Relaxed surfaces of Ti2FeRu4RhB2 (P4/mbm)

Miller indices refer to the conventional cell with roughly a = 9.1 Å, c = 3.0 Å. A slab's termination, or an adsorbate's site, needn't be the most stable one. Unless it was free, the lattice is the bulk crystal's, which may come from another functional.

A (110) slab (8 B, 4 Fe, 4 Rh, 16 Ru and 8 Ti atoms), relaxed in r2SCAN with the first 17 atoms held:
40
Lattice="2.9839 0 0 0 12.8839 0 0 0 27.3321" pbc="T T F"
B 0 1.586 12.157
Rh 1.492 3.221 12.157
B 0 4.856 12.157
Ti 0 7.361 12.157
Rh 1.492 9.663 12.157
Ti 0 11.964 12.157
Ru 1.492 0.918 13.54
Ru 1.492 5.524 13.54
B 0 9.663 13.792
Ti 0 3.221 14.458
Ru 1.492 8.279 14.46
Ru 1.492 11.046 14.46
Fe 0 0 15.378
Fe 0 6.442 15.378
Ru 1.492 1.837 16.296
Ru 1.492 4.605 16.296
Ti 0 9.663 16.297
B 0 3.219 7.603
Ru 1.492 1.878 8.164
Ru 1.492 4.561 8.165
Ti 0 9.661 8.344
Fe 0 6.503 8.803
Fe 0 12.82 8.802
Ru 1.492 8.285 9.8
Ru 1.492 11.039 9.799
Ti 0 3.22 9.935
B 0 9.662 10.645
Ru 1.492 0.867 10.754
Ru 1.492 5.575 10.754
B 0 3.221 17.134
Ru 1.492 7.469 17.159
Ru 1.492 11.857 17.159
Ti 0 0.887 18.327
Ti 0 5.554 18.327
Rh 1.492 3.221 18.697
B 0 8.009 18.684
Rh 1.492 9.663 18.704
B 0 11.317 18.684
Ru 1.492 6.92 19.781
Ru 1.492 12.406 19.781

A (110) slab (8 B, 4 Fe, 4 Rh, 16 Ru and 8 Ti atoms), relaxed in r2SCAN with the first 20 atoms held:
40
Lattice="2.9839 0 0 0 12.8839 0 0 0 27.3321" pbc="T T F"
B 0 3.219 6.353
Ru 1.492 1.878 6.914
Ru 1.492 4.561 6.915
Ti 0 9.661 7.094
Fe 0 6.503 7.553
Fe 0 12.82 7.552
Ru 1.492 11.039 8.549
Ru 1.492 8.285 8.55
Ti 0 3.22 8.685
B 0 9.662 9.395
Ru 1.492 0.867 9.504
Ru 1.492 5.575 9.504
B 0 1.586 10.907
Rh 1.492 3.221 10.907
B 0 4.856 10.907
Ti 0 7.361 10.907
Rh 1.492 9.663 10.907
Ti 0 11.964 10.907
Ru 1.492 0.918 12.29
Ru 1.492 5.524 12.29
B 0 9.663 12.612
Ti 0 3.221 13.213
Ru 1.492 8.273 13.179
Ru 1.492 11.053 13.179
Fe 0 6.451 14.12
Fe 0 12.875 14.12
Ru 1.492 1.87 15.029
Ru 1.492 4.572 15.029
Ti 0 9.663 15.137
B 0 3.221 15.893
Ru 1.492 7.477 15.906
Ru 1.492 11.849 15.906
Ti 0 0.895 17.061
Ti 0 5.546 17.062
B 0 8 17.445
B 0 11.325 17.445
Rh 1.492 3.221 17.451
Rh 1.492 9.663 17.473
Ru 1.492 6.897 18.523
Ru 1.492 12.429 18.523

A (110) slab (8 B, 4 Fe, 4 Rh, 16 Ru and 8 Ti atoms), relaxed in r2SCAN with the first 20 atoms held:
40
Lattice="2.9839 0 0 0 12.8839 0 0 0 27.3321" pbc="T T F"
Ru 1.492 6.92 6.301
Ru 1.492 12.406 6.301
Rh 1.492 3.221 7.385
B 0 8.009 7.398
Rh 1.492 9.663 7.378
B 0 11.317 7.398
Ti 0 0.887 7.756
Ti 0 5.554 7.755
B 0 3.221 8.948
Ru 1.492 7.469 8.923
Ru 1.492 11.857 8.923
Ru 1.492 1.837 9.787
Ru 1.492 4.605 9.787
Ti 0 9.663 9.785
Fe 0 0 10.705
Fe 0 6.442 10.705
Ti 0 3.221 11.624
Ru 1.492 8.279 11.623
Ru 1.492 11.046 11.623
B 0 9.663 12.29
Ru 1.492 0.944 12.539
Ru 1.492 5.498 12.539
Ti 0 7.331 13.846
Ti 0 11.995 13.846
Rh 1.492 3.221 13.948
Rh 1.492 9.663 13.93
B 0 1.573 13.976
B 0 4.869 13.976
Ru 1.492 0.858 15.34
Ru 1.492 5.584 15.34
B 0 9.663 15.433
Ti 0 3.221 16.162
Ru 1.492 8.283 16.277
Ru 1.492 11.043 16.276
Fe 0 6.511 17.294
Fe 0 12.815 17.294
Ti 0 9.663 17.723
Ru 1.492 1.878 17.93
Ru 1.492 4.563 17.93
B 0 3.221 18.493

A (110) slab with H2O added as an adsorbate (24 B, 12 Fe, 2 H, 1 O, 12 Rh, 48 Ru and 24 Ti atoms, net moment 0.1 μB), relaxed in r2SCAN with the first 60 atoms held:
123
Lattice="8.9518 0 0 0 12.8839 0 0 0 27.3321" pbc="T T F"
Ru 1.492 6.92 6.301
Ru 4.476 6.92 6.301
Ru 7.46 6.92 6.301
Ru 1.492 12.406 6.301
Ru 4.476 12.406 6.301
Ru 7.46 12.406 6.301
Rh 1.492 3.221 7.385
Rh 4.476 3.221 7.385
Rh 7.46 3.221 7.385
B 0 8.009 7.398
B 2.984 8.009 7.398
B 5.968 8.009 7.398
Rh 1.492 9.663 7.378
Rh 4.476 9.663 7.378
Rh 7.46 9.663 7.378
B 0 11.317 7.398
B 2.984 11.317 7.398
B 5.968 11.317 7.398
Ti 0 0.887 7.756
Ti 2.984 0.887 7.756
Ti 5.968 0.887 7.756
Ti 0 5.554 7.755
Ti 2.984 5.554 7.755
Ti 5.968 5.554 7.755
B 0 3.221 8.948
B 2.984 3.221 8.948
B 5.968 3.221 8.948
Ru 1.492 7.469 8.923
Ru 4.476 7.469 8.923
Ru 7.46 7.469 8.923
Ru 1.492 11.857 8.923
Ru 4.476 11.857 8.923
Ru 7.46 11.857 8.923
Ru 1.492 1.837 9.787
Ru 4.476 1.837 9.787
Ru 7.46 1.837 9.787
Ru 1.492 4.605 9.787
Ru 4.476 4.605 9.787
Ru 7.46 4.605 9.787
Ti 0 9.663 9.785
Ti 2.984 9.663 9.785
Ti 5.968 9.663 9.785
Fe 0 0 10.705
Fe 2.984 0 10.705
Fe 5.968 0 10.705
Fe 0 6.442 10.705
Fe 2.984 6.442 10.705
Fe 5.968 6.442 10.705
Ti 0 3.221 11.624
Ti 2.984 3.221 11.624
Ti 5.968 3.221 11.624
Ru 1.492 8.279 11.623
Ru 4.476 8.279 11.623
Ru 7.46 8.279 11.623
Ru 1.492 11.046 11.623
Ru 4.476 11.046 11.623
Ru 7.46 11.046 11.623
B 0 9.663 12.29
B 2.984 9.663 12.29
B 5.968 9.663 12.29
Ru 1.492 0.942 12.542
Ru 4.476 0.944 12.543
Ru 7.46 0.944 12.543
Ru 1.492 5.496 12.542
Ru 4.476 5.496 12.541
Ru 7.459 5.496 12.541
Ti 2.987 7.333 13.836
Ti 5.968 7.33 13.845
Ti 8.949 7.333 13.836
Ti 2.985 11.992 13.842
Ti 5.968 11.995 13.848
Ti 8.951 11.992 13.842
Rh 1.492 9.667 13.926
Rh 4.48 9.663 13.932
Rh 7.456 9.663 13.932
B 0.001 1.567 13.977
B 2.983 1.567 13.977
B 5.968 1.567 13.978
Rh 1.492 3.218 13.954
Rh 4.475 3.22 13.952
Rh 7.461 3.22 13.952
B 0 4.871 13.974
B 2.984 4.871 13.974
B 5.968 4.871 13.973
Ru 1.492 0.852 15.347
Ru 4.474 0.858 15.348
Ru 7.461 0.858 15.348
Ru 1.492 5.578 15.345
Ru 4.476 5.584 15.344
Ru 7.459 5.584 15.344
B 2.992 9.669 15.444
B 5.968 9.668 15.443
B 8.944 9.669 15.444
Ti -0.001 3.225 16.17
Ti 2.985 3.225 16.17
Ti 5.968 3.222 16.166
Ru 1.492 8.265 16.234
Ru 4.472 8.286 16.281
Ru 7.464 8.286 16.281
Ru 1.492 11.038 16.269
Ru 4.474 11.046 16.281
Ru 7.462 11.046 16.281
Fe 2.985 6.506 17.277
Fe 5.968 6.517 17.3
Fe 8.951 6.506 17.277
Fe 0.003 12.81 17.3
Fe 2.981 12.81 17.3
Fe 5.968 12.816 17.3
Ti 0.039 9.636 17.747
Ti 2.944 9.636 17.747
Ti 5.968 9.683 17.727
Ru 1.492 1.888 17.924
Ru 4.474 1.882 17.928
Ru 7.462 1.882 17.928
Ru 4.477 4.566 17.933
Ru 7.459 4.566 17.933
Ru 1.492 4.575 17.957
B 0.001 3.226 18.505
B 2.983 3.226 18.505
B 5.968 3.222 18.5
H 1.492 8.065 19.335
O 1.492 9.044 19.489
H 1.492 9.23 20.439

A (110) slab with H2O added as an adsorbate (24 B, 12 Fe, 2 H, 1 O, 12 Rh, 48 Ru and 24 Ti atoms), relaxed in r2SCAN with the first 60 atoms held:
123
Lattice="8.9518 0 0 0 12.8839 0 0 0 27.3321" pbc="T T F"
Ru 1.492 6.92 6.301
Ru 4.476 6.92 6.301
Ru 7.46 6.92 6.301
Ru 1.492 12.406 6.301
Ru 4.476 12.406 6.301
Ru 7.46 12.406 6.301
Rh 1.492 3.221 7.385
Rh 4.476 3.221 7.385
Rh 7.46 3.221 7.385
B 0 8.009 7.398
B 2.984 8.009 7.398
B 5.968 8.009 7.398
Rh 1.492 9.663 7.378
Rh 4.476 9.663 7.378
Rh 7.46 9.663 7.378
B 0 11.317 7.398
B 2.984 11.317 7.398
B 5.968 11.317 7.398
Ti 0 0.887 7.756
Ti 2.984 0.887 7.756
Ti 5.968 0.887 7.756
Ti 0 5.554 7.755
Ti 2.984 5.554 7.755
Ti 5.968 5.554 7.755
B 0 3.221 8.948
B 2.984 3.221 8.948
B 5.968 3.221 8.948
Ru 1.492 7.469 8.923
Ru 4.476 7.469 8.923
Ru 7.46 7.469 8.923
Ru 1.492 11.857 8.923
Ru 4.476 11.857 8.923
Ru 7.46 11.857 8.923
Ru 1.492 1.837 9.787
Ru 4.476 1.837 9.787
Ru 7.46 1.837 9.787
Ru 1.492 4.605 9.787
Ru 4.476 4.605 9.787
Ru 7.46 4.605 9.787
Ti 0 9.663 9.785
Ti 2.984 9.663 9.785
Ti 5.968 9.663 9.785
Fe 0 0 10.705
Fe 2.984 0 10.705
Fe 5.968 0 10.705
Fe 0 6.442 10.705
Fe 2.984 6.442 10.705
Fe 5.968 6.442 10.705
Ti 0 3.221 11.624
Ti 2.984 3.221 11.624
Ti 5.968 3.221 11.624
Ru 1.492 8.279 11.623
Ru 4.476 8.279 11.623
Ru 7.46 8.279 11.623
Ru 1.492 11.046 11.623
Ru 4.476 11.046 11.623
Ru 7.46 11.046 11.623
B 0 9.663 12.29
B 2.984 9.663 12.29
B 5.968 9.663 12.29
Ru 1.492 0.944 12.542
Ru 4.476 0.945 12.543
Ru 7.46 0.944 12.542
Ru 1.493 5.495 12.541
Ru 4.476 5.497 12.54
Ru 7.459 5.495 12.541
Ti 0 7.333 13.836
Ti 2.984 7.333 13.839
Ti 5.967 7.333 13.839
Ti 0 11.996 13.844
Ti 2.981 11.992 13.842
Ti 5.971 11.992 13.842
Rh 1.484 9.663 13.933
Rh 4.476 9.664 13.929
Rh 7.468 9.663 13.933
B 0 1.57 13.975
B 2.983 1.567 13.977
B 5.969 1.567 13.977
Rh 1.493 3.219 13.954
Rh 4.476 3.222 13.954
Rh 7.459 3.219 13.954
B 0 4.871 13.971
B 2.988 4.871 13.971
B 5.964 4.871 13.971
Ru 1.491 0.854 15.345
Ru 4.476 0.859 15.346
Ru 7.461 0.854 15.345
Ru 1.496 5.581 15.34
Ru 4.476 5.59 15.346
Ru 7.456 5.581 15.34
B 2.98 9.668 15.432
B 5.971 9.668 15.432
B 0 9.683 15.463
Ti 0 3.218 16.168
Ti 2.985 3.227 16.167
Ti 5.967 3.227 16.167
Ru 1.491 8.28 16.275
Ru 4.476 8.294 16.277
Ru 7.46 8.28 16.275
Ru 1.487 11.041 16.287
Ru 7.465 11.041 16.287
Ru 4.476 11.057 16.265
Fe 0 6.477 17.234
Fe 2.986 6.521 17.299
Fe 5.966 6.521 17.299
Fe 0 12.806 17.31
Fe 2.978 12.822 17.295
Fe 5.973 12.822 17.295
Ti 2.99 9.713 17.714
Ti 5.962 9.713 17.714
Ti 0 9.526 17.796
Ru 1.491 1.889 17.923
Ru 4.476 1.886 17.927
Ru 7.46 1.889 17.923
Ru 1.493 4.573 17.947
Ru 4.476 4.569 17.932
Ru 7.459 4.573 17.947
B 0 3.231 18.506
B 2.985 3.228 18.503
B 5.967 3.228 18.503
H 0.763 7.954 19.693
H 8.189 7.954 19.693
O 0 8.562 19.746

A (110) slab with NH3 added as an adsorbate (24 B, 12 Fe, 3 H, 1 N, 12 Rh, 48 Ru and 24 Ti atoms, net moment 0.1 μB), relaxed in r2SCAN with the first 60 atoms held:
124
Lattice="8.9518 0 0 0 12.8839 0 0 0 27.3321" pbc="T T F"
B 0 3.219 6.353
B 2.984 3.219 6.353
B 5.968 3.219 6.353
Ru 1.492 1.878 6.914
Ru 4.476 1.878 6.914
Ru 7.46 1.878 6.914
Ru 1.492 4.561 6.915
Ru 4.476 4.561 6.915
Ru 7.46 4.561 6.915
Ti 0 9.661 7.094
Ti 2.984 9.661 7.094
Ti 5.968 9.661 7.094
Fe 0 6.503 7.553
Fe 2.984 6.503 7.553
Fe 5.968 6.503 7.553
Fe 0 12.82 7.552
Fe 2.984 12.82 7.552
Fe 5.968 12.82 7.552
Ru 1.492 11.039 8.549
Ru 4.476 11.039 8.549
Ru 7.46 11.039 8.549
Ru 1.492 8.285 8.55
Ru 4.476 8.285 8.55
Ru 7.46 8.285 8.55
Ti 0 3.22 8.685
Ti 2.984 3.22 8.685
Ti 5.968 3.22 8.685
B 0 9.662 9.395
B 2.984 9.662 9.395
B 5.968 9.662 9.395
Ru 1.492 0.867 9.504
Ru 4.476 0.867 9.504
Ru 7.46 0.867 9.504
Ru 1.492 5.575 9.504
Ru 4.476 5.575 9.504
Ru 7.46 5.575 9.504
B 0 1.586 10.907
B 2.984 1.586 10.907
B 5.968 1.586 10.907
Rh 1.492 3.221 10.907
Rh 4.476 3.221 10.907
Rh 7.46 3.221 10.907
B 0 4.856 10.907
B 2.984 4.856 10.907
B 5.968 4.856 10.907
Ti 0 7.361 10.907
Ti 2.984 7.361 10.907
Ti 5.968 7.361 10.907
Rh 1.492 9.663 10.907
Rh 4.476 9.663 10.907
Rh 7.46 9.663 10.907
Ti 0 11.964 10.907
Ti 2.984 11.964 10.907
Ti 5.968 11.964 10.907
Ru 1.492 0.918 12.29
Ru 4.476 0.918 12.29
Ru 7.46 0.918 12.29
Ru 1.492 5.524 12.29
Ru 4.476 5.524 12.29
Ru 7.46 5.524 12.29
B 0 9.662 12.623
B 2.984 9.662 12.623
B 5.968 9.663 12.622
Ti 0 3.217 13.22
Ti 2.984 3.218 13.22
Ti 5.968 3.222 13.218
Ru 1.492 8.274 13.179
Ru 4.476 8.273 13.178
Ru 7.459 8.273 13.178
Ru 1.492 11.053 13.172
Ru 4.475 11.052 13.177
Ru 7.461 11.052 13.177
Fe 0 6.449 14.123
Fe 2.984 6.449 14.123
Fe 5.968 6.449 14.123
Fe 0 12.877 14.119
Fe 2.984 12.877 14.119
Fe 5.968 12.874 14.122
Ru 1.492 1.869 15.038
Ru 4.476 1.87 15.033
Ru 7.46 1.87 15.033
Ru 1.492 4.568 15.027
Ru 4.476 4.57 15.031
Ru 7.46 4.57 15.031
Ti 0.001 9.659 15.144
Ti 2.983 9.659 15.144
Ti 5.968 9.661 15.144
B -0.001 3.219 15.895
B 2.985 3.219 15.895
B 5.968 3.222 15.895
Ru 1.492 7.475 15.908
Ru 4.476 7.479 15.907
Ru 7.46 7.479 15.907
Ru 1.492 11.842 15.9
Ru 4.471 11.846 15.903
Ru 7.465 11.845 15.903
Ti 0.002 0.887 17.074
Ti 2.982 0.887 17.074
Ti 5.968 0.898 17.061
Ti 2.985 5.546 17.069
Ti 5.968 5.546 17.069
Ti 8.95 5.546 17.069
B -0.001 8.001 17.447
B 2.985 8.001 17.447
B 5.968 8.009 17.442
B 0.021 11.343 17.439
B 2.963 11.343 17.44
B 5.968 11.322 17.426
Rh 1.492 3.234 17.453
Rh 4.474 3.219 17.454
Rh 7.462 3.219 17.454
Rh 1.492 9.653 17.474
Rh 4.471 9.667 17.478
Rh 7.465 9.667 17.478
Ru 1.492 6.894 18.521
Ru 4.477 6.899 18.519
Ru 7.459 6.899 18.519
Ru 4.486 12.422 18.515
Ru 7.449 12.423 18.515
Ru 1.492 12.437 18.57
N 1.493 0.19 20.667
H 0.675 0.769 20.829
H 2.309 0.77 20.827
H 1.494 12.319 21.344

A (110) slab with NH3 added as an adsorbate (24 B, 12 Fe, 3 H, 1 N, 12 Rh, 48 Ru and 24 Ti atoms), relaxed in r2SCAN with the first 60 atoms held:
124
Lattice="8.9518 0 0 0 12.8839 0 0 0 27.3321" pbc="T T F"
Ru 1.492 6.92 6.301
Ru 4.476 6.92 6.301
Ru 7.46 6.92 6.301
Ru 1.492 12.406 6.301
Ru 4.476 12.406 6.301
Ru 7.46 12.406 6.301
Rh 1.492 3.221 7.385
Rh 4.476 3.221 7.385
Rh 7.46 3.221 7.385
B 0 8.009 7.398
B 2.984 8.009 7.398
B 5.968 8.009 7.398
Rh 1.492 9.663 7.378
Rh 4.476 9.663 7.378
Rh 7.46 9.663 7.378
B 0 11.317 7.398
B 2.984 11.317 7.398
B 5.968 11.317 7.398
Ti 0 0.887 7.756
Ti 2.984 0.887 7.756
Ti 5.968 0.887 7.756
Ti 0 5.554 7.755
Ti 2.984 5.554 7.755
Ti 5.968 5.554 7.755
B 0 3.221 8.948
B 2.984 3.221 8.948
B 5.968 3.221 8.948
Ru 1.492 7.469 8.923
Ru 4.476 7.469 8.923
Ru 7.46 7.469 8.923
Ru 1.492 11.857 8.923
Ru 4.476 11.857 8.923
Ru 7.46 11.857 8.923
Ru 1.492 1.837 9.787
Ru 4.476 1.837 9.787
Ru 7.46 1.837 9.787
Ru 1.492 4.605 9.787
Ru 4.476 4.605 9.787
Ru 7.46 4.605 9.787
Ti 0 9.663 9.785
Ti 2.984 9.663 9.785
Ti 5.968 9.663 9.785
Fe 0 0 10.705
Fe 2.984 0 10.705
Fe 5.968 0 10.705
Fe 0 6.442 10.705
Fe 2.984 6.442 10.705
Fe 5.968 6.442 10.705
Ti 0 3.221 11.624
Ti 2.984 3.221 11.624
Ti 5.968 3.221 11.624
Ru 1.492 8.279 11.623
Ru 4.476 8.279 11.623
Ru 7.46 8.279 11.623
Ru 1.492 11.046 11.623
Ru 4.476 11.046 11.623
Ru 7.46 11.046 11.623
B 0 9.663 12.29
B 2.984 9.663 12.29
B 5.968 9.663 12.29
Ru 1.492 0.945 12.542
Ru 4.476 0.945 12.542
Ru 7.46 0.945 12.543
Ru 1.492 5.497 12.542
Ru 4.476 5.497 12.542
Ru 7.46 5.498 12.543
Ti 0.001 7.334 13.841
Ti 2.984 7.331 13.842
Ti 5.966 7.334 13.841
Ti 0.003 11.992 13.842
Ti 2.984 11.996 13.843
Ti 5.965 11.992 13.842
Rh 1.5 9.663 13.932
Rh 4.468 9.664 13.932
Rh 7.46 9.663 13.928
B 0 1.568 13.977
B 2.984 1.571 13.976
B 5.968 1.568 13.977
Rh 1.491 3.221 13.953
Rh 4.477 3.221 13.954
Rh 7.46 3.222 13.954
B 2.984 4.872 13.976
B 5.969 4.874 13.976
B 8.95 4.874 13.976
Ru 1.492 0.857 15.346
Ru 4.476 0.857 15.346
Ru 7.46 0.858 15.348
Ru 1.491 5.584 15.345
Ru 4.477 5.584 15.345
Ru 7.46 5.587 15.349
B 0.006 9.664 15.429
B 5.962 9.664 15.429
B 2.984 9.668 15.455
Ti 0 3.223 16.167
Ti 2.984 3.219 16.167
Ti 5.968 3.223 16.167
Ru 1.496 8.282 16.279
Ru 4.472 8.281 16.279
Ru 7.46 8.284 16.268
Ru 1.497 11.043 16.283
Ru 4.471 11.043 16.283
Ru 7.46 11.051 16.262
Fe 0.001 6.517 17.301
Fe 2.984 6.504 17.282
Fe 5.967 6.517 17.301
Fe 0.003 12.815 17.299
Fe 2.984 12.813 17.298
Fe 5.965 12.815 17.299
Ti 5.979 9.679 17.705
Ti 8.942 9.68 17.706
Ti 2.985 9.621 17.789
Ru 1.492 1.882 17.931
Ru 4.476 1.882 17.93
Ru 7.46 1.881 17.929
Ru 1.491 4.566 17.934
Ru 4.476 4.566 17.934
Ru 7.46 4.564 17.931
B -0.001 3.223 18.503
B 2.984 3.225 18.504
B 5.968 3.223 18.503
N 3.002 9.37 20.018
H 3.775 8.761 20.276
H 2.161 8.889 20.327
H 3.084 10.23 20.552

A (110) slab (24 B, 12 Fe, 12 Rh, 48 Ru and 24 Ti atoms), relaxed in r2SCAN with the first 60 atoms held:
120
Lattice="8.9518 0 0 0 12.8839 0 0 0 27.3321" pbc="T T F"
Ru 1.492 6.92 6.301
Ru 4.476 6.92 6.301
Ru 7.46 6.92 6.301
Ru 1.492 12.406 6.301
Ru 4.476 12.406 6.301
Ru 7.46 12.406 6.301
Rh 1.492 3.221 7.385
Rh 4.476 3.221 7.385
Rh 7.46 3.221 7.385
B 0 8.009 7.398
B 2.984 8.009 7.398
B 5.968 8.009 7.398
Rh 1.492 9.663 7.378
Rh 4.476 9.663 7.378
Rh 7.46 9.663 7.378
B 0 11.317 7.398
B 2.984 11.317 7.398
B 5.968 11.317 7.398
Ti 0 0.887 7.756
Ti 2.984 0.887 7.756
Ti 5.968 0.887 7.756
Ti 0 5.554 7.755
Ti 2.984 5.554 7.755
Ti 5.968 5.554 7.755
B 0 3.221 8.948
B 2.984 3.221 8.948
B 5.968 3.221 8.948
Ru 1.492 7.469 8.923
Ru 4.476 7.469 8.923
Ru 7.46 7.469 8.923
Ru 1.492 11.857 8.923
Ru 4.476 11.857 8.923
Ru 7.46 11.857 8.923
Ru 1.492 1.837 9.787
Ru 4.476 1.837 9.787
Ru 7.46 1.837 9.787
Ru 1.492 4.605 9.787
Ru 4.476 4.605 9.787
Ru 7.46 4.605 9.787
Ti 0 9.663 9.785
Ti 2.984 9.663 9.785
Ti 5.968 9.663 9.785
Fe 0 0 10.705
Fe 2.984 0 10.705
Fe 5.968 0 10.705
Fe 0 6.442 10.705
Fe 2.984 6.442 10.705
Fe 5.968 6.442 10.705
Ti 0 3.221 11.624
Ti 2.984 3.221 11.624
Ti 5.968 3.221 11.624
Ru 1.492 8.279 11.623
Ru 4.476 8.279 11.623
Ru 7.46 8.279 11.623
Ru 1.492 11.046 11.623
Ru 4.476 11.046 11.623
Ru 7.46 11.046 11.623
B 0 9.663 12.29
B 2.984 9.663 12.29
B 5.968 9.663 12.29
Ru 1.492 0.946 12.542
Ru 4.476 0.946 12.542
Ru 7.46 0.946 12.542
Ru 1.492 5.497 12.542
Ru 4.476 5.497 12.542
Ru 7.46 5.497 12.542
Ti 0 7.333 13.84
Ti 2.984 7.334 13.84
Ti 5.968 7.333 13.84
Ti 0 11.995 13.841
Ti 2.984 11.995 13.844
Ti 5.968 11.995 13.841
Rh 1.492 9.664 13.931
Rh 4.476 9.665 13.931
Rh 7.46 9.664 13.932
B 0 1.57 13.976
B 2.984 1.57 13.976
B 5.968 1.57 13.976
Rh 1.492 3.222 13.954
Rh 4.476 3.222 13.954
Rh 7.46 3.222 13.954
B 0 4.874 13.977
B 2.984 4.874 13.977
B 5.968 4.874 13.977
Ru 1.492 0.857 15.347
Ru 4.476 0.857 15.347
Ru 7.46 0.858 15.347
Ru 1.492 5.589 15.346
Ru 4.476 5.589 15.346
Ru 7.46 5.589 15.346
B 0 9.666 15.436
B 2.984 9.67 15.435
B 5.968 9.666 15.436
Ti 0 3.225 16.167
Ti 2.984 3.225 16.167
Ti 5.968 3.225 16.167
Ru 1.492 8.285 16.278
Ru 4.475 8.285 16.277
Ru 7.46 8.285 16.278
Ru 1.492 11.047 16.279
Ru 4.476 11.047 16.279
Ru 7.46 11.047 16.277
Fe 0 6.517 17.299
Fe 2.984 6.516 17.298
Fe 5.968 6.516 17.299
Fe 0 12.816 17.3
Fe 2.984 12.816 17.3
Fe 5.968 12.816 17.3
Ti 0 9.664 17.725
Ti 2.985 9.66 17.724
Ti 5.969 9.663 17.725
Ru 1.492 1.884 17.928
Ru 4.476 1.883 17.928
Ru 7.46 1.884 17.928
Ru 1.492 4.566 17.928
Ru 4.476 4.566 17.928
Ru 7.46 4.565 17.927
B 0 3.225 18.502
B 2.984 3.225 18.502
B 5.968 3.225 18.502
